Relaxed surfaces of Ca2PdAg (P4/mmm)

Miller indices refer to the conventional cell with roughly a = 3.6 Å, c = 7.3 Å. A slab's termination, or an adsorbate's site, needn't be the most stable one. Unless it was free, the lattice is the bulk crystal's, which may come from another functional.

A (102) slab (6 Ag, 12 Ca and 6 Pd atoms), relaxed in r2SCAN:
24
Lattice="3.5865 0 0 0 10.1902 0 0 0 27.9154" pbc="T T F"
Ca 0 0.964 7.352
Ca 0 6.583 7.561
Ag 1.793 3.739 7.692
Pd 1.793 8.935 8.026
Ag 1.793 1.272 9.886
Pd 1.793 6.371 9.911
Ca 0 3.891 10.149
Ca 0 8.855 10.257
Ca 0 6.259 12.49
Ca 0 1.411 12.716
Pd 1.793 3.849 12.719
Ag 1.793 8.893 12.919
Ag 1.793 6.53 14.996
Pd 1.793 1.383 15.196
Ca 0 3.822 15.2
Ca 0 9.164 15.425
Ca 0 6.567 17.658
Ca 0 1.341 17.767
Ag 1.793 3.961 18.029
Pd 1.793 9.052 18.004
Pd 1.793 6.488 19.889
Ag 1.793 1.493 20.223
Ca 0 8.84 20.355
Ca 0 4.269 20.563

A (110) slab (6 Ag, 12 Ca and 6 Pd atoms), relaxed in r2SCAN:
24
Lattice="5.0721 0 0 0 7.2379 0 0 0 27.7004" pbc="T T F"
Ca 2.536 1.708 7.414
Ca 2.536 5.53 7.414
Pd 0 0 7.812
Ag 0 3.619 7.785
Pd 2.536 0 9.839
Ag 2.536 3.619 9.851
Ca 0 1.691 10.115
Ca 0 5.547 10.115
Ca 2.536 1.698 12.526
Ca 2.536 5.54 12.526
Pd 0 0 12.702
Ag 0 3.619 12.696
Pd 2.536 0 14.999
Ag 2.536 3.619 15.005
Ca 0 1.698 15.174
Ca 0 5.54 15.174
Ca 2.536 1.691 17.585
Ca 2.536 5.547 17.585
Ag 0 3.619 17.849
Pd 0 0 17.861
Pd 2.536 0 19.888
Ag 2.536 3.619 19.916
Ca 0 1.708 20.287
Ca 0 5.53 20.287

A (103) slab (14 Ag, 28 Ca and 14 Pd atoms), relaxed in r2SCAN with the first 22 atoms held:
56
Lattice="3.5865 0 0 0 25.9351 0 0 0 29.033" pbc="T T F"
Ca 0 10.108 12.107
Ca 0 23.076 12.107
Pd 1.793 12.544 12.515
Pd 1.793 25.511 12.515
Ca 0 2.011 12.922
Ca 0 14.979 12.922
Ag 1.793 4.572 13.516
Ag 1.793 17.539 13.516
Ca 0 7.133 14.109
Ca 0 20.1 14.109
Pd 1.793 9.568 14.516
Pd 1.793 22.535 14.516
Ca 0 12.003 14.924
Ca 0 24.971 14.924
Ag 1.793 1.596 15.517
Ag 1.793 14.564 15.517
Ca 0 4.157 16.111
Ca 0 17.124 16.111
Pd 1.793 6.592 16.518
Pd 1.793 19.559 16.518
Ca 0 9.027 16.926
Ca 0 21.995 16.926
Ag 1.793 0.802 7.674
Ca 0 3.333 8.094
Ca 0 16.456 8.126
Ca 0 7.842 8.737
Ca 0 20.901 8.718
Pd 1.793 5.562 8.933
Pd 1.793 18.615 8.946
Ag 1.793 23.434 9.614
Ag 1.793 10.367 9.657
Ca 0 13.113 10.049
Ca 0 0.158 10.066
Pd 1.793 2.614 10.416
Pd 1.793 15.587 10.362
Ca 0 4.983 11.083
Ca 0 17.988 11.095
Ag 1.793 7.6 11.309
Ag 1.793 20.582 11.278
Ag 1.793 11.535 17.724
Ag 1.793 24.489 17.755
Ca 0 1.148 17.938
Ca 0 14.153 17.95
Pd 1.793 16.522 18.617
Pd 1.793 3.549 18.671
Ca 0 6.022 18.984
Ca 0 18.978 18.967
Ag 1.793 8.768 19.376
Ag 1.793 21.637 19.419
Pd 1.793 0.521 20.087
Pd 1.793 13.573 20.1
Ca 0 11.293 20.296
Ca 0 24.17 20.315
Ca 0 2.679 20.907
Ca 0 15.802 20.939
Ag 1.793 18.334 21.359

A (101) slab (10 Ag, 20 Ca and 10 Pd atoms), relaxed in r2SCAN:
40
Lattice="3.5865 0 0 0 16.1556 0 0 0 31.0882" pbc="T T F"
Ag 1.793 1.748 7.669
Ca 0 15.438 8.227
Ca 0 7.433 8.286
Pd 1.793 5.705 9.63
Ca 0 3.338 9.705
Pd 1.793 13.708 9.651
Ca 0 11.384 9.756
Ag 1.793 0.709 10.439
Ag 1.793 8.773 10.485
Ca 0 6.408 11.73
Ca 0 14.507 11.714
Pd 1.793 3.994 12.13
Pd 1.793 12.075 12.163
Ca 0 1.716 13.019
Ca 0 9.789 13.052
Ag 1.793 7.306 14.204
Ag 1.793 15.4 14.209
Ca 0 4.655 14.631
Ca 0 12.756 14.624
Pd 1.793 2.504 15.544
Pd 1.793 10.582 15.544
Ca 0 0.354 16.457
Ca 0 8.408 16.464
Ag 1.793 5.764 16.879
Ag 1.793 13.858 16.884
Ca 0 11.375 18.036
Ca 0 3.293 18.069
Pd 1.793 9.089 18.925
Pd 1.793 1.014 18.959
Ca 0 6.657 19.374
Ca 0 14.756 19.359
Ag 1.793 4.299 20.65
Ag 1.793 12.392 20.603
Ca 0 9.78 21.333
Ca 0 1.67 21.383
Pd 1.793 7.456 21.437
Pd 1.793 15.459 21.458
Ca 0 13.732 22.802
Ca 0 5.726 22.862
Ag 1.793 3.261 23.42

A (102) slab (3 Ag, 6 Ca and 3 Pd atoms), relaxed in r2SCAN with the first 4 atoms held:
12
Lattice="3.5865 0 0 0 10.1902 0 0 0 20.273" pbc="T T F"
Ag 1.793 1.308 10.136
Pd 1.793 6.403 10.136
Ca 0 8.871 10.057
Ca 0 3.935 10.216
Ca 0 1.052 7.446
Ca 0 6.511 7.624
Ag 1.793 3.754 7.742
Pd 1.793 8.917 7.849
Pd 1.793 3.889 12.424
Ag 1.793 9.053 12.531
Ca 0 6.295 12.649
Ca 0 1.565 12.827

A (102) slab with OH added as an adsorbate (6 Ag, 12 Ca, 1 H, 1 O and 6 Pd atoms), relaxed in r2SCAN with the first 16 atoms held:
26
Lattice="7.1731 0 0 0 10.1902 0 0 0 20.273" pbc="T T F"
Ca 0 1.052 6.196
Ca 3.587 1.052 6.196
Ca 0 6.511 6.374
Ca 3.587 6.511 6.374
Ag 1.793 3.754 6.492
Ag 5.38 3.754 6.492
Pd 1.793 8.917 6.599
Pd 5.38 8.917 6.599
Ca 0 8.871 8.807
Ca 3.587 8.871 8.807
Ag 1.793 1.308 8.886
Ag 5.38 1.308 8.886
Pd 1.793 6.403 8.886
Pd 5.38 6.403 8.886
Ca 0 3.935 8.966
Ca 3.587 3.935 8.966
Pd 1.703 4.132 11.098
Pd 5.473 4.005 11.183
Ag 2.019 9.054 11.289
Ag 5.171 9.22 11.291
Ca 3.611 6.31 11.398
Ca 7.164 6.467 11.377
Ca 0.077 1.597 11.789
Ca 3.473 1.82 11.882
O 1.77 1.202 13.153
H 1.797 0.554 13.86

A (102) slab with O2H added as an adsorbate (6 Ag, 12 Ca, 1 H, 2 O and 6 Pd atoms), relaxed in r2SCAN with the first 16 atoms held:
27
Lattice="7.1731 0 0 0 10.1902 0 0 0 20.273" pbc="T T F"
Ca 0 1.052 6.196
Ca 3.587 1.052 6.196
Ca 0 6.511 6.374
Ca 3.587 6.511 6.374
Ag 1.793 3.754 6.492
Ag 5.38 3.754 6.492
Pd 1.793 8.917 6.599
Pd 5.38 8.917 6.599
Ca 0 8.871 8.807
Ca 3.587 8.871 8.807
Ag 1.793 1.308 8.886
Ag 5.38 1.308 8.886
Pd 1.793 6.403 8.886
Pd 5.38 6.403 8.886
Ca 0 3.935 8.966
Ca 3.587 3.935 8.966
Pd 1.649 4.157 11.124
Pd 5.524 3.986 11.177
Ag 2.027 9.041 11.279
Ag 5.159 9.158 11.287
Ca 3.609 6.268 11.416
Ca 7.161 6.484 11.397
Ca 0.07 1.506 11.716
Ca 3.529 1.792 11.95
O 1.737 1.305 13.158
H 1.866 3.254 13.314
O 2.302 2.511 13.814

A (102) slab with O2H added as an adsorbate (6 Ag, 12 Ca, 1 H, 2 O and 6 Pd atoms), relaxed in r2SCAN with the first 16 atoms held:
27
Lattice="7.1731 0 0 0 10.1902 0 0 0 20.273" pbc="T T F"
Ca 0 1.052 6.196
Ca 3.587 1.052 6.196
Ca 0 6.511 6.374
Ca 3.587 6.511 6.374
Ag 1.793 3.754 6.492
Ag 5.38 3.754 6.492
Pd 1.793 8.917 6.599
Pd 5.38 8.917 6.599
Ca 0 8.871 8.807
Ca 3.587 8.871 8.807
Ag 1.793 1.308 8.886
Ag 5.38 1.308 8.886
Pd 1.793 6.403 8.886
Pd 5.38 6.403 8.886
Ca 0 3.935 8.966
Ca 3.587 3.935 8.966
Pd 1.677 3.548 11.108
Pd 5.502 3.723 11.158
Ag 5.135 8.923 11.299
Ag 2.063 9.041 11.307
Ca 7.162 1.284 11.56
Ca 3.617 1.57 11.635
Ca 3.498 6.071 11.607
Ca 0.041 6.358 11.616
O 1.801 6.535 12.96
H 1.289 4.655 13.177
O 0.958 5.495 13.596

A (102) slab with O2H added as an adsorbate (6 Ag, 12 Ca, 1 H, 2 O and 6 Pd atoms), relaxed in r2SCAN with the first 16 atoms held:
27
Lattice="7.1731 0 0 0 10.1902 0 0 0 20.273" pbc="T T F"
Ca 0 1.052 6.196
Ca 3.587 1.052 6.196
Ca 0 6.511 6.374
Ca 3.587 6.511 6.374
Ag 1.793 3.754 6.492
Ag 5.38 3.754 6.492
Pd 1.793 8.917 6.599
Pd 5.38 8.917 6.599
Ca 0 8.871 8.807
Ca 3.587 8.871 8.807
Ag 1.793 1.308 8.886
Ag 5.38 1.308 8.886
Pd 1.793 6.403 8.886
Pd 5.38 6.403 8.886
Ca 0 3.935 8.966
Ca 3.587 3.935 8.966
Pd 5.256 4.094 11.104
Pd 1.917 4.014 11.168
Ag 5.587 9.027 11.248
Ag 1.574 9.224 11.293
Ca 0.016 6.288 11.412
Ca 3.576 6.471 11.39
Ca 3.642 1.601 11.742
Ca 7.091 1.906 12.045
O 5.223 0.99 13.349
H 5.422 0.137 13.761
O 6.162 1.93 14.008

A (102) slab (6 Ag, 12 Ca and 6 Pd atoms), relaxed in r2SCAN with the first 16 atoms held:
24
Lattice="7.1731 0 0 0 10.1902 0 0 0 20.273" pbc="T T F"
Ca 0 1.052 6.196
Ca 3.587 1.052 6.196
Ca 0 6.511 6.374
Ca 3.587 6.511 6.374
Ag 1.793 3.754 6.492
Ag 5.38 3.754 6.492
Pd 1.793 8.917 6.599
Pd 5.38 8.917 6.599
Ca 0 8.871 8.807
Ca 3.587 8.871 8.807
Ag 1.793 1.308 8.886
Ag 5.38 1.308 8.886
Pd 1.793 6.403 8.886
Pd 5.38 6.403 8.886
Ca 0 3.935 8.966
Ca 3.587 3.935 8.966
Pd 1.674 3.889 11.185
Pd 5.497 3.883 11.185
Ag 2.024 9.07 11.331
Ag 5.145 9.07 11.331
Ca 3.585 6.195 11.426
Ca 0.001 6.403 11.384
Ca 0 1.442 11.554
Ca 3.587 1.708 11.656
